Relaxed point defects in TmSm3O6 (Ia-3)

Each is one defect in a periodic cell, named by the atoms that it adds and removes. Nearby atoms may have rearranged, and its site needn't be the most stable one. Unless it was free, the lattice is the bulk crystal's, which may come from another functional.

O in place of one Tm atom (O49Sm24Tm7, charge +2, atomic moments summing to 2.6 μB), loosely relaxed in r2SCAN+rVV10:
80
Lattice="0 0 -10.7646 0 10.7646 0 10.7646 0 0" pbc="T T T"
Sm 5.428 2.752 -10.43
Sm 10.752 8.092 -10.42
O 4.019 1.135 -9.789
O 1.011 3.911 -9.58
O 1.628 6.747 -9.563
O 7.117 4.07 -9.501
O 9.121 9.487 -9.515
O 9.53 1.665 -9.419
O 4.212 4.425 -9.373
O 6.631 7.078 -9.434
O 4.119 9.022 -9.44
O 6.726 1.223 -9.074
O 9.426 6.629 -9.092
O 1.318 9.576 -9.041
Sm 0.256 5.405 -8.137
Tm 2.672 8.037 -8.072
Tm 8.07 8.09 -8.066
Sm 5.046 10.72 -8.062
Sm 10.376 10.745 -8.117
Tm 8.071 2.706 -8.047
Sm 5.805 5.422 -8.049
O 2.128 2.723 -7.516
O 1.454 1.554 -7.165
O 4.058 6.547 -7.058
O 6.706 9.537 -7.055
O 9.467 4.161 -6.955
O 6.624 3.738 -6.683
O 1.709 3.768 -6.685
O 1.211 6.915 -6.69
O 9.566 9.117 -6.713
O 9.136 1.298 -6.56
O 7.065 6.747 -6.577
O 3.672 9.373 -6.589
O 4.404 1.394 -6.541
Sm 5.372 8.075 -5.728
Sm 10.561 2.66 -5.567
Sm 2.737 5.724 -5.351
Sm 8.046 10.391 -5.355
Sm 2.788 0.342 -5.334
Sm 8.041 5.079 -5.334
Sm 5.411 2.666 -5.022
Sm 0 8.053 -5.046
O 3.677 4.008 -4.185
O 1.667 9.429 -4.191
O 7.08 1.32 -4.126
O 1.211 1.616 -4.109
O 9.101 6.723 -4.144
O 4.142 6.986 -4.103
O 9.508 3.751 -4.002
O 6.56 9.096 -4.044
O 4.05 1.183 -3.666
O 6.699 4.174 -3.693
O 1.328 6.572 -3.743
O 9.429 9.535 -3.72
Tm 2.675 2.655 -2.682
Tm 8.044 2.711 -2.653
Sm 5.01 5.365 -2.689
Sm 10.403 5.418 -2.658
Tm 2.68 8.059 -2.71
Tm 8.054 8.075 -2.679
Sm 0.342 10.721 -2.7
Sm 5.726 10.755 -2.65
O 9.415 1.192 -1.677
O 1.3 4.115 -1.747
O 6.686 6.58 -1.679
O 4.05 9.503 -1.687
O 6.597 1.7 -1.297
O 4.148 3.681 -1.334
O 3.681 6.693 -1.262
O 9.529 7.074 -1.306
O 1.202 9.056 -1.348
O 1.659 1.285 -1.209
O 9.083 4.063 -1.209
O 7.037 9.43 -1.186
Sm 10.74 2.681 -0.368
Sm 5.356 8.035 -0.352
Sm 2.589 5.059 -0.052
Sm 8.059 0.35 -0.003
Sm 8.073 5.75 -0.011
Sm 2.679 10.344 -0.029

Sm in place of one O atom (O47Sm25Tm8, charge +1, atomic moments summing to 1.1 μB), loosely relaxed in r2SCAN+rVV10:
80
Lattice="0 0 -10.7646 0 10.7646 0 10.7646 0 0" pbc="T T T"
Sm 8.05 0.313 -10.735
Sm 5.359 2.627 -10.695
Sm 2.663 5.075 -10.742
Sm 10.749 8.092 -10.449
O 1.588 6.706 -9.551
O 1.07 3.803 -9.472
O 6.914 4.012 -9.513
O 6.618 7.128 -9.472
O 4.015 8.844 -9.517
O 9.101 9.438 -9.533
O 9.611 1.655 -9.436
O 3.772 1.312 -9.334
O 9.396 6.583 -9.145
O 1.309 9.569 -9.123
O 3.96 4.122 -8.999
O 6.759 1.231 -8.946
Sm 5.143 10.359 -8.271
Tm 2.303 2.711 -8.145
Tm 8.304 2.727 -8.129
Sm 0.27 5.453 -8.052
Sm 5.724 5.612 -8.128
Tm 2.6 8.055 -8.066
Tm 8.129 8.057 -8.066
Sm 10.424 10.718 -8.053
Sm 5.259 2.563 -7.839
O 4.026 6.612 -7.058
O 6.742 9.436 -7.066
O 1.324 1.177 -6.989
O 9.41 4.198 -6.998
O 1.179 7.027 -6.688
O 9.557 9.09 -6.703
O 3.696 9.398 -6.657
O 9.115 1.351 -6.617
O 6.563 3.795 -6.599
O 1.529 4.052 -6.616
O 7.028 6.695 -6.605
Sm 10.742 2.672 -5.654
Sm 5.352 8.078 -5.7
Sm 2.768 0.327 -5.389
Sm 2.69 5.672 -5.41
Sm 8.02 10.444 -5.418
Sm 8.068 5.062 -5.325
Sm 0.023 8.096 -5.022
Sm 5.416 2.702 -4.721
O 9.134 6.726 -4.179
O 1.715 9.451 -4.178
O 7.144 1.32 -4.08
O 3.681 4.085 -4.081
O 4.15 7.029 -4.073
O 6.603 9.081 -4.073
O 1.232 1.653 -4.04
O 9.582 3.747 -4.027
O 1.337 6.587 -3.737
O 9.451 9.583 -3.75
O 4.059 1.227 -3.634
O 6.757 4.196 -3.607
Tm 2.641 2.705 -2.687
Tm 8.163 2.678 -2.678
Sm 5.01 5.438 -2.676
Sm 10.437 5.415 -2.681
Tm 2.691 8.057 -2.703
Tm 8.106 8.088 -2.729
Sm 0.372 10.749 -2.693
Sm 5.774 10.728 -2.681
O 6.716 6.622 -1.688
O 4.062 9.519 -1.733
O 9.468 1.185 -1.631
O 1.322 4.185 -1.64
O 6.679 1.686 -1.367
O 4.127 3.748 -1.329
O 9.535 7.043 -1.329
O 1.24 9.098 -1.329
O 7.147 9.445 -1.285
O 1.706 1.331 -1.177
O 9.106 4.059 -1.188
O 3.709 6.705 -1.208
Sm 10.76 2.679 -0.395
Sm 5.417 8.13 -0.418
Sm 8.047 5.726 -0.041
Sm 2.735 10.395 -0.015

Sm in place of one O atom (O47Sm25Tm8, charge +3), loosely relaxed in r2SCAN+rVV10:
80
Lattice="0 0 -10.7646 0 10.7646 0 10.7646 0 0" pbc="T T T"
Sm 8.113 0.316 -10.758
Sm 10.757 8.08 -10.433
O 1.077 3.791 -9.47
O 6.911 4.036 -9.541
O 1.623 6.703 -9.542
O 6.621 7.151 -9.465
O 4.094 8.92 -9.492
O 9.11 9.439 -9.531
O 3.819 1.312 -9.414
O 9.63 1.65 -9.439
O 9.408 6.591 -9.12
O 1.328 9.558 -9.108
O 6.738 1.239 -9
O 4.002 4.089 -8.94
Tm 2.285 2.695 -8.181
Sm 5.076 10.357 -8.185
Tm 8.341 2.73 -8.126
Sm 5.738 5.633 -8.118
Tm 2.611 8.042 -8.061
Tm 8.136 8.071 -8.058
Sm 0.284 5.461 -8.045
Sm 10.43 10.706 -8.043
Sm 5.248 2.517 -7.938
O 1.331 1.179 -7
O 9.424 4.197 -7
O 4.036 6.617 -7.047
O 6.739 9.475 -7.047
O 1.19 7.046 -6.687
O 9.559 9.091 -6.691
O 9.116 1.357 -6.62
O 6.536 3.721 -6.648
O 1.591 4.03 -6.638
O 7.033 6.69 -6.594
O 3.721 9.419 -6.629
Sm 10.753 2.678 -5.656
Sm 5.377 8.062 -5.679
Sm 2.726 0.324 -5.357
Sm 2.67 5.706 -5.393
Sm 8.07 10.425 -5.39
Sm 8.07 5.055 -5.326
Sm 0.003 8.084 -5.007
Sm 5.419 2.698 -4.726
O 9.1 6.716 -4.163
O 1.697 9.454 -4.172
O 7.105 1.31 -4.106
O 3.694 4.073 -4.131
O 4.13 7.06 -4.068
O 6.62 9.077 -4.062
O 1.227 1.651 -4.04
O 9.566 3.729 -4.029
O 4.055 1.221 -3.656
O 1.324 6.595 -3.719
O 9.446 9.569 -3.718
O 6.743 4.18 -3.622
Tm 2.633 2.71 -2.701
Tm 8.16 2.667 -2.694
Sm 10.417 5.412 -2.678
Sm 5.004 5.458 -2.713
Tm 2.668 8.072 -2.693
Tm 8.102 8.084 -2.695
Sm 0.361 10.748 -2.687
Sm 5.755 10.693 -2.71
O 6.707 6.603 -1.682
O 4.058 9.549 -1.665
O 9.461 1.187 -1.637
O 1.322 4.195 -1.641
O 6.649 1.605 -1.363
O 4.129 3.785 -1.353
O 9.537 7.047 -1.316
O 1.226 9.112 -1.316
O 1.702 1.345 -1.183
O 9.073 4.049 -1.197
O 3.692 6.699 -1.221
O 7.069 9.447 -1.212
Sm 10.751 2.696 -0.41
Sm 5.386 8.063 -0.426
Sm 5.436 2.731 -0.003
Sm 2.652 5.075 -0.002
Sm 8.066 5.741 -0.029
Sm 2.684 10.403 -0.015

Sm in place of one O atom (O47Sm25Tm8, charge +5), loosely relaxed in r2SCAN+rVV10:
80
Lattice="0 0 -10.7646 0 10.7646 0 10.7646 0 0" pbc="T T T"
Sm 8.125 0.309 -10.759
Sm 10.734 8.072 -10.429
O 4.067 8.847 -9.558
O 1.025 3.833 -9.507
O 1.628 6.719 -9.53
O 6.608 7.203 -9.456
O 9.107 9.445 -9.512
O 9.66 1.646 -9.43
O 6.739 3.945 -9.426
O 3.825 1.255 -9.215
O 9.392 6.574 -9.117
O 1.322 9.556 -9.113
O 6.73 1.239 -8.984
O 3.948 4.067 -8.969
Sm 5.197 10.227 -8.36
Tm 2.229 2.715 -8.284
Tm 8.396 2.694 -8.108
Sm 5.688 5.722 -8.124
Tm 2.586 8.064 -8.079
Sm 5.314 2.618 -7.991
Sm 0.285 5.481 -8.037
Tm 8.168 8.067 -8.034
Sm 10.458 10.699 -8.034
O 1.392 1.198 -6.994
O 9.423 4.203 -6.989
O 4.029 6.707 -7.038
O 6.79 9.499 -7.021
O 1.667 4.02 -6.675
O 1.197 7.068 -6.684
O 9.59 9.089 -6.68
O 3.857 9.618 -6.687
O 9.16 1.365 -6.606
O 7.011 6.685 -6.593
O 6.482 3.684 -6.539
Sm 0.026 2.705 -5.651
Sm 5.397 8.116 -5.666
Sm 2.674 5.742 -5.397
Sm 8.131 10.42 -5.363
Sm 2.633 0.238 -5.303
Sm 8.081 5.065 -5.317
Sm 10.743 8.049 -4.993
Sm 5.507 2.776 -4.666
O 3.709 4.08 -4.173
O 1.663 9.427 -4.168
O 7.123 1.311 -4.123
O 9.079 6.702 -4.144
O 4.125 7.096 -4.076
O 6.646 9.088 -4.054
O 1.203 1.628 -4.024
O 9.565 3.731 -4.025
O 4.073 1.211 -3.819
O 1.318 6.581 -3.712
O 9.46 9.545 -3.686
O 6.741 4.158 -3.552
Tm 8.188 2.647 -2.679
Tm 2.622 2.715 -2.741
Sm 10.407 5.407 -2.665
Sm 4.984 5.485 -2.721
Tm 2.653 8.059 -2.685
Tm 8.1 8.079 -2.676
Sm 0.345 10.736 -2.657
Sm 5.751 10.686 -2.736
O 1.324 4.179 -1.674
O 6.704 6.582 -1.681
O 4.047 9.564 -1.689
O 9.464 1.173 -1.621
O 6.635 1.602 -1.378
O 4.117 3.774 -1.391
O 9.5 7.014 -1.282
O 1.22 9.106 -1.3
O 1.758 1.36 -1.171
O 9.051 4.032 -1.167
O 3.676 6.694 -1.243
O 7.056 9.46 -1.209
Sm 5.383 8.048 -0.48
Sm 10.757 2.693 -0.426
Sm 5.344 2.653 -0.061
Sm 2.629 5.096 -0.03
Sm 8.045 5.722 -0.019
Sm 2.664 10.379 -0.018

Sm in place of one O atom (O47Sm25Tm8, charge -1, atomic moments summing to 1.3 μB), loosely relaxed in r2SCAN+rVV10:
80
Lattice="0 0 -10.7646 0 10.7646 0 10.7646 0 0" pbc="T T T"
Sm 8.08 0.324 -10.731
Sm 2.769 5.057 -10.699
Sm 5.459 2.844 -10.629
Sm 10.758 8.053 -10.454
O 1.093 3.785 -9.475
O 1.611 6.685 -9.549
O 6.694 7.264 -9.468
O 4.025 8.89 -9.535
O 9.151 9.445 -9.547
O 3.778 1.273 -9.421
O 9.639 1.664 -9.422
O 7.122 4.032 -9.383
O 9.411 6.565 -9.15
O 1.319 9.547 -9.126
O 6.79 1.2 -8.974
O 3.971 4.03 -8.884
Sm 5.132 10.375 -8.25
Tm 2.341 2.656 -8.178
Sm 5.733 5.598 -8.214
Tm 8.325 2.731 -8.099
Sm 0.282 5.428 -8.069
Tm 2.632 8.023 -8.087
Tm 8.151 8.053 -8.068
Sm 10.445 10.715 -8.054
Sm 5.288 2.5 -7.764
O 4.047 6.597 -7.061
O 6.752 9.438 -7.073
O 1.334 1.157 -6.989
O 9.438 4.197 -6.964
O 1.18 7.028 -6.708
O 9.567 9.127 -6.701
O 3.703 9.362 -6.658
O 9.155 1.346 -6.588
O 6.554 3.854 -6.575
O 1.559 4.036 -6.629
O 7.068 6.716 -6.619
Sm 5.385 8.044 -5.703
Sm 0.001 2.682 -5.646
Sm 2.782 0.312 -5.404
Sm 2.71 5.672 -5.41
Sm 7.995 10.477 -5.429
Sm 8.047 5.073 -5.323
Sm 10.764 8.099 -5.042
Sm 5.412 2.699 -4.735
O 9.113 6.753 -4.172
O 1.674 9.455 -4.211
O 1.215 1.617 -4.06
O 3.657 4.075 -4.087
O 4.167 7.018 -4.075
O 6.586 9.129 -4.069
O 7.146 1.325 -4.04
O 9.581 3.749 -4.011
O 1.318 6.592 -3.777
O 9.433 9.614 -3.772
O 4.04 1.208 -3.641
O 6.753 4.198 -3.595
Tm 2.688 8.065 -2.753
Tm 2.61 2.697 -2.692
Tm 8.129 2.699 -2.652
Sm 10.428 5.437 -2.67
Tm 8.082 8.138 -2.713
Sm 5.754 10.742 -2.652
Sm 0.346 10.75 -2.708
Sm 5 5.361 -2.584
O 6.703 6.709 -1.835
O 1.299 4.192 -1.66
O 4.052 9.519 -1.704
O 9.456 1.201 -1.627
O 1.213 9.098 -1.353
O 6.66 1.682 -1.312
O 4.024 3.598 -1.339
O 3.534 6.696 -1.317
O 9.509 7.075 -1.337
O 1.639 1.319 -1.188
O 9.086 4.088 -1.189
O 7.078 9.46 -1.21
Sm 10.754 2.722 -0.399
Sm 5.325 7.96 -0.409
Sm 7.949 5.742 -0.078
Sm 2.703 10.406 -0.03

Sm in place of one O atom (O47Sm25Tm8, charge -3, atomic moments summing to 1.2 μB), loosely relaxed in r2SCAN+rVV10:
80
Lattice="0 0 -10.7646 0 10.7646 0 10.7646 0 0" pbc="T T T"
Sm 7.984 0.323 -10.689
Sm 2.685 5.066 -10.729
Sm 5.41 2.737 -10.634
Sm 10.733 8.092 -10.468
O 1.562 6.713 -9.569
O 3.969 8.817 -9.571
O 1.041 3.818 -9.466
O 6.602 7.12 -9.462
O 9.105 9.433 -9.538
O 9.634 1.633 -9.42
O 7.084 4.021 -9.384
O 3.681 1.3 -9.246
O 9.374 6.572 -9.17
O 1.301 9.583 -9.15
O 3.914 4.101 -9.036
O 6.805 1.254 -8.883
Sm 5.17 10.364 -8.321
Tm 2.32 2.726 -8.147
Tm 8.303 2.739 -8.072
Sm 0.255 5.466 -8.064
Sm 5.706 5.477 -8.058
Tm 8.088 8.03 -8.099
Tm 2.608 8.067 -8.099
Sm 10.431 10.711 -8.059
Sm 5.218 2.523 -7.728
O 4.029 6.675 -7.113
O 6.741 9.404 -7.075
O 1.331 1.179 -6.987
O 9.46 4.212 -6.969
O 1.197 7.028 -6.714
O 9.551 9.072 -6.726
O 3.657 9.403 -6.678
O 9.176 1.324 -6.579
O 6.785 3.634 -6.583
O 1.481 4.08 -6.615
O 7.031 6.683 -6.587
Sm 5.34 8.083 -5.712
Sm 10.761 2.676 -5.643
Sm 2.789 5.598 -5.467
Sm 2.811 0.345 -5.408
Sm 7.97 10.472 -5.437
Sm 8.068 5.051 -5.33
Sm 0.047 8.089 -5.056
Sm 5.362 2.747 -4.726
O 9.168 6.738 -4.203
O 1.714 9.448 -4.197
O 7.165 1.337 -4.06
O 4.183 7.002 -4.077
O 6.586 9.118 -4.084
O 1.213 1.62 -4.039
O 9.606 3.763 -4.016
O 3.615 4.11 -3.962
O 1.344 6.564 -3.773
O 9.463 9.606 -3.811
O 4.041 1.246 -3.609
O 6.765 4.229 -3.616
Tm 8.101 8.121 -2.772
Tm 2.611 2.69 -2.656
Tm 8.148 2.7 -2.67
Sm 10.447 5.437 -2.68
Tm 2.712 8.02 -2.737
Sm 0.357 10.731 -2.697
Sm 5.77 0.034 -2.619
Sm 5.026 5.372 -2.556
O 6.72 6.737 -1.802
O 4.065 9.473 -1.822
O 9.467 1.197 -1.655
O 1.283 4.182 -1.622
O 9.52 7.062 -1.353
O 1.239 9.077 -1.352
O 6.725 1.772 -1.343
O 4.008 3.625 -1.295
O 7.236 9.481 -1.341
O 1.64 1.306 -1.171
O 9.117 4.084 -1.191
O 3.641 6.704 -1.232
Sm 10.727 2.676 -0.38
Sm 5.446 8.165 -0.415
Sm 7.923 5.695 -0.087
Sm 2.79 10.422 -0.044

Sm in place of one O atom (O47Sm25Tm8, charge +2, atomic moments summing to 0.7 μB), relaxed in r2SCAN+rVV10:
80
Lattice="0 0 -10.7646 0 10.7646 0 10.7646 0 0" pbc="T T T"
Sm 5.379 2.693 -10.693
Sm 2.674 5.059 -10.739
Sm 10.757 8.069 -10.441
O 3.851 1.303 -9.468
O 9.658 1.634 -9.46
O 1.11 3.79 -9.475
O 6.941 4.007 -9.495
O 1.622 6.699 -9.542
O 6.619 7.131 -9.473
O 4.081 8.915 -9.489
O 9.125 9.43 -9.539
O 6.77 1.163 -9.063
O 9.409 6.58 -9.13
O 1.327 9.554 -9.12
O 4.037 4.073 -8.972
Tm 2.37 2.695 -8.157
Tm 8.368 2.718 -8.2
Sm 5.052 10.392 -8.186
Sm 0.29 5.44 -8.055
Sm 5.709 5.61 -8.108
Tm 2.605 8.044 -8.059
Tm 8.12 8.067 -8.068
Sm 10.44 10.703 -8.048
Sm 5.42 2.48 -7.824
O 6.72 9.458 -7.074
O 1.338 1.176 -7.002
O 9.399 4.19 -7.02
O 4.017 6.622 -7.049
O 1.172 7.041 -6.692
O 9.545 9.1 -6.696
O 9.099 1.359 -6.646
O 6.424 3.889 -6.552
O 1.576 4.036 -6.628
O 7.04 6.714 -6.6
O 3.69 9.406 -6.625
Sm 10.743 2.678 -5.675
Sm 5.367 8.066 -5.692
Sm 2.73 0.329 -5.359
Sm 2.672 5.699 -5.397
Sm 8.022 10.449 -5.42
Sm 8.058 5.063 -5.328
Sm 10.757 8.092 -5.016
Sm 5.413 2.707 -4.696
O 9.099 6.723 -4.163
O 1.692 9.45 -4.175
O 7.126 1.321 -4.074
O 3.668 4.084 -4.108
O 4.135 7.053 -4.066
O 6.604 9.085 -4.068
O 1.219 1.659 -4.049
O 9.569 3.737 -4.033
O 1.319 6.599 -3.726
O 9.43 9.582 -3.734
O 4.045 1.225 -3.633
O 6.75 4.189 -3.597
Tm 2.632 2.715 -2.697
Tm 8.151 2.677 -2.67
Sm 4.998 5.446 -2.697
Sm 10.419 5.413 -2.68
Tm 2.671 8.068 -2.7
Tm 8.092 8.089 -2.708
Sm 5.759 10.711 -2.7
Sm 0.357 10.754 -2.702
O 6.702 6.609 -1.684
O 4.058 9.544 -1.673
O 9.473 1.201 -1.647
O 1.327 4.204 -1.641
O 6.646 1.627 -1.347
O 4.129 3.763 -1.347
O 9.524 7.048 -1.322
O 1.221 9.107 -1.327
O 1.701 1.336 -1.194
O 9.096 4.057 -1.181
O 3.692 6.701 -1.215
O 7.071 9.441 -1.227
Sm 0.014 2.698 -0.408
Sm 5.386 8.068 -0.416
Sm 8.117 0.3 -0.011
Sm 8.054 5.735 -0.027
Sm 2.688 10.403 -0.022

Sm in place of one O atom (O47Sm25Tm8, charge +4, atomic moments summing to 0.4 μB), loosely relaxed in r2SCAN+rVV10:
80
Lattice="0 0 -10.7646 0 10.7646 0 10.7646 0 0" pbc="T T T"
Sm 8.117 0.313 -10.759
Sm 10.747 8.073 -10.432
O 1.048 3.807 -9.485
O 6.818 3.993 -9.482
O 1.628 6.711 -9.535
O 6.618 7.175 -9.461
O 4.094 8.892 -9.52
O 9.113 9.444 -9.524
O 9.643 1.646 -9.435
O 3.817 1.293 -9.341
O 9.399 6.582 -9.119
O 1.332 9.556 -9.113
O 6.729 1.247 -8.984
O 3.97 4.086 -8.958
Sm 5.115 10.306 -8.258
Tm 2.259 2.71 -8.235
Tm 8.372 2.711 -8.116
Sm 5.719 5.681 -8.119
Tm 2.599 8.052 -8.065
Tm 8.153 8.073 -8.05
Sm 5.278 2.58 -7.959
Sm 0.285 5.474 -8.041
Sm 10.45 10.701 -8.039
O 1.37 1.187 -6.999
O 9.427 4.2 -6.994
O 4.031 6.655 -7.041
O 6.759 9.49 -7.037
O 1.627 4.028 -6.656
O 1.194 7.059 -6.683
O 9.575 9.09 -6.686
O 3.778 9.498 -6.654
O 9.139 1.359 -6.615
O 6.512 3.714 -6.591
O 7.029 6.691 -6.595
Sm 0.009 2.689 -5.655
Sm 5.39 8.079 -5.671
Sm 2.672 5.724 -5.391
Sm 8.104 10.42 -5.376
Sm 2.694 0.293 -5.322
Sm 8.073 5.058 -5.32
Sm 10.757 8.071 -4.996
Sm 5.454 2.727 -4.713
O 3.701 4.073 -4.154
O 9.092 6.709 -4.153
O 1.688 9.452 -4.176
O 7.108 1.307 -4.119
O 4.129 7.076 -4.072
O 6.635 9.08 -4.059
O 1.218 1.64 -4.033
O 9.567 3.729 -4.029
O 4.063 1.216 -3.71
O 1.32 6.59 -3.715
O 9.453 9.557 -3.702
O 6.737 4.162 -3.598
Tm 2.628 2.714 -2.718
Tm 8.169 2.657 -2.692
Sm 10.411 5.41 -2.669
Sm 4.998 5.467 -2.721
Tm 2.662 8.066 -2.691
Tm 8.103 8.078 -2.684
Sm 0.352 10.741 -2.672
Sm 5.756 10.686 -2.719
O 1.32 4.186 -1.657
O 6.707 6.589 -1.681
O 4.054 9.552 -1.675
O 9.459 1.178 -1.629
O 6.641 1.604 -1.37
O 4.123 3.781 -1.372
O 9.517 7.027 -1.296
O 1.223 9.108 -1.31
O 1.724 1.35 -1.18
O 9.058 4.038 -1.185
O 3.685 6.695 -1.234
O 7.064 9.451 -1.209
Sm 5.387 8.052 -0.452
Sm 10.751 2.695 -0.42
Sm 5.386 2.689 -0.032
Sm 2.637 5.088 -0.017
Sm 8.052 5.724 -0.021
Sm 2.677 10.392 -0.022

Sm in place of one O atom (O47Sm25Tm8, charge -2, atomic moments summing to 0.3 μB), loosely relaxed in r2SCAN+rVV10:
80
Lattice="0 0 -10.7646 0 10.7646 0 10.7646 0 0" pbc="T T T"
Sm 8.003 0.319 -10.697
Sm 2.748 5.071 -10.699
Sm 5.465 2.824 -10.629
Sm 10.748 8.071 -10.466
O 1.58 6.692 -9.551
O 3.972 8.804 -9.553
O 1.062 3.804 -9.471
O 6.685 7.236 -9.473
O 9.128 9.444 -9.543
O 9.615 1.662 -9.412
O 7.128 4.043 -9.38
O 3.719 1.289 -9.31
O 9.399 6.568 -9.166
O 1.309 9.562 -9.137
O 6.787 1.25 -8.882
O 3.922 4.066 -8.899
Sm 5.168 10.348 -8.337
Tm 2.293 2.672 -8.163
Sm 5.724 5.587 -8.226
Tm 8.295 2.739 -8.064
Sm 0.259 5.44 -8.064
Tm 2.611 8.036 -8.084
Tm 8.143 8.042 -8.076
Sm 10.433 10.718 -8.062
Sm 5.206 2.532 -7.766
O 4.038 6.595 -7.07
O 6.749 9.415 -7.087
O 1.324 1.153 -6.975
O 9.436 4.204 -6.949
O 1.182 7.014 -6.702
O 9.567 9.11 -6.714
O 3.687 9.371 -6.679
O 9.164 1.339 -6.576
O 6.607 3.773 -6.59
O 1.515 4.052 -6.615
O 7.047 6.695 -6.624
Sm 5.363 8.058 -5.715
Sm 10.759 2.673 -5.631
Sm 2.81 0.324 -5.407
Sm 2.726 5.64 -5.414
Sm 7.976 10.474 -5.441
Sm 8.045 5.073 -5.324
Sm 0.024 8.104 -5.054
Sm 5.408 2.697 -4.694
O 9.151 6.743 -4.204
O 1.692 9.458 -4.209
O 4.179 6.999 -4.08
O 6.585 9.12 -4.087
O 7.169 1.322 -4.039
O 1.217 1.616 -4.042
O 9.591 3.763 -4.013
O 3.663 4.083 -4.031
O 1.33 6.578 -3.788
O 9.451 9.617 -3.804
O 4.047 1.219 -3.61
O 6.762 4.22 -3.603
Tm 2.703 8.046 -2.755
Tm 8.102 8.131 -2.76
Tm 2.609 2.693 -2.67
Tm 8.149 2.7 -2.653
Sm 10.444 5.437 -2.674
Sm 0.349 10.74 -2.697
Sm 5.775 10.757 -2.622
Sm 5.013 5.367 -2.541
O 6.719 6.731 -1.84
O 4.059 9.486 -1.787
O 9.461 1.196 -1.63
O 1.296 4.185 -1.641
O 9.524 7.071 -1.356
O 1.236 9.09 -1.351
O 6.701 1.748 -1.33
O 4.01 3.592 -1.305
O 3.559 6.705 -1.294
O 7.2 9.464 -1.307
O 1.648 1.31 -1.169
O 9.107 4.089 -1.192
Sm 10.738 2.7 -0.384
Sm 5.388 8.064 -0.423
Sm 7.934 5.73 -0.101
Sm 2.762 10.399 -0.041

Tm in place of one O atom (O47Sm24Tm9, charge +1, atomic moments summing to 1.1 μB), loosely relaxed in r2SCAN+rVV10:
80
Lattice="0 0 -10.7646 0 10.7646 0 10.7646 0 0" pbc="T T T"
Sm 8.038 0.328 -10.726
Sm 5.364 2.615 -10.711
Sm 2.673 5.064 -10.729
Sm 10.753 8.097 -10.447
O 1.594 6.706 -9.551
O 1.095 3.795 -9.453
O 6.898 4.013 -9.541
O 6.623 7.132 -9.477
O 4.031 8.852 -9.514
O 9.092 9.444 -9.532
O 9.586 1.655 -9.433
O 3.799 1.356 -9.24
O 9.401 6.582 -9.147
O 1.317 9.58 -9.127
O 4.026 4.086 -8.975
O 6.702 1.308 -8.897
Sm 5.142 10.369 -8.246
Tm 2.33 2.712 -8.1
Tm 8.28 2.732 -8.107
Sm 0.272 5.45 -8.05
Sm 5.716 5.605 -8.139
Tm 2.604 8.061 -8.07
Tm 8.133 8.052 -8.066
Sm 10.425 10.726 -8.055
Tm 5.245 2.576 -7.891
O 4.025 6.623 -7.067
O 6.749 9.426 -7.068
O 1.326 1.176 -6.975
O 9.402 4.204 -6.997
O 6.539 3.711 -6.7
O 1.183 7.032 -6.694
O 9.56 9.091 -6.708
O 3.702 9.413 -6.654
O 9.119 1.351 -6.614
O 1.51 4.062 -6.597
O 7.017 6.679 -6.604
Sm 5.353 8.072 -5.696
Sm 10.737 2.672 -5.647
Sm 2.757 0.321 -5.372
Sm 2.695 5.667 -5.416
Sm 8.019 10.446 -5.417
Sm 8.052 5.051 -5.339
Sm 0.018 8.089 -5.026
Sm 5.396 2.686 -4.772
O 9.121 6.71 -4.192
O 1.708 9.447 -4.174
O 7.135 1.319 -4.086
O 3.677 4.079 -4.076
O 4.153 7.02 -4.071
O 6.6 9.086 -4.07
O 1.223 1.648 -4.027
O 9.573 3.752 -4.031
O 1.334 6.58 -3.744
O 9.453 9.578 -3.749
O 4.058 1.23 -3.641
O 6.738 4.184 -3.649
Tm 2.639 2.707 -2.684
Tm 8.162 2.676 -2.69
Sm 5.01 5.425 -2.679
Sm 10.438 5.412 -2.684
Tm 2.69 8.046 -2.7
Tm 8.104 8.089 -2.733
Sm 0.367 10.743 -2.68
Sm 5.773 10.738 -2.667
O 4.06 9.5 -1.753
O 6.718 6.616 -1.694
O 9.466 1.182 -1.622
O 1.324 4.189 -1.622
O 6.701 1.705 -1.371
O 4.124 3.744 -1.322
O 9.542 7.047 -1.335
O 1.257 9.105 -1.315
O 7.162 9.447 -1.284
O 1.712 1.335 -1.162
O 9.111 4.058 -1.193
O 3.71 6.692 -1.204
Sm 10.758 2.68 -0.378
Sm 5.419 8.128 -0.425
Sm 8.051 5.724 -0.045
Sm 2.757 10.404 -0.017
